Relaxed structures: Fm-3m PrN(100) on Fm-3m LiCl(100)

1 cell of PrN(100) on 1 of LiCl(100), with [01-1] along [011]; the film is strained by −2.3% and −2.3% in the plane and +1.6% along its normal. The learned potential PET-MAD placed the film on the substrate, for up to three pairs of terminations. DFT then relaxed up to 6 Å on each side of the interface, with the rest of the substrate held and the rest of the film rigid, and the same atoms of each slab alone.

The interface (8 Cl, 8 Li, 9 N and 9 Pr atoms), relaxed in r2SCAN+rVV10:
34
Lattice="3.5939 0 0 0 3.5939 0 0 0 56" pbc="T T F"
Cl 0.003 3.591 6.991
Li 1.8 1.8 7.167
Li 0.009 0.006 9.531
Cl 1.797 1.795 9.597
Cl 0 0 12.116
Li 1.797 1.797 12.116
Li 0 0 14.657
Cl 1.797 1.797 14.657
Cl 0 0 17.198
Li 1.797 1.797 17.198
Li 0 0 19.74
Cl 1.797 1.797 19.74
Li 1.799 1.797 22.255
Cl 0.002 3.593 22.326
Cl 1.801 1.796 24.863
Li 0.006 3.59 25.237
Pr 1.807 1.792 27.766
N 0.006 3.591 27.808
N 1.807 1.793 30.322
Pr 0.009 3.589 30.353
Pr 1.807 1.792 32.99
N 0.01 3.589 32.99
N 1.807 1.792 35.633
Pr 0.01 3.589 35.633
Pr 1.807 1.792 38.277
N 0.01 3.589 38.277
N 1.807 1.792 40.92
Pr 0.01 3.589 40.92
Pr 1.807 1.792 43.563
N 0.01 3.589 43.563
Pr 0.011 3.589 46.225
N 1.806 1.794 46.327
N 0.009 3.584 48.72
Pr 1.808 1.793 48.847

The strained slab of Fm-3m PrN(100) alone (9 N and 9 Pr atoms), relaxed in r2SCAN+rVV10:
18
Lattice="3.5939 0 0 0 3.5939 0 0 0 34.56" pbc="T T F"
Pr 1.813 1.79 6.782
N 0.014 3.582 6.902
N 1.813 1.789 9.286
Pr 0.016 3.585 9.355
Pr 1.813 1.788 11.999
N 0.016 3.585 11.999
N 1.813 1.788 14.642
Pr 0.016 3.585 14.642
Pr 1.813 1.788 17.285
N 0.016 3.585 17.285
N 1.813 1.788 19.928
Pr 0.016 3.585 19.928
Pr 1.813 1.788 22.572
N 0.016 3.585 22.572
Pr 0.018 3.586 25.234
N 1.812 1.79 25.336
N 0.015 3.581 27.728
Pr 1.814 1.789 27.856
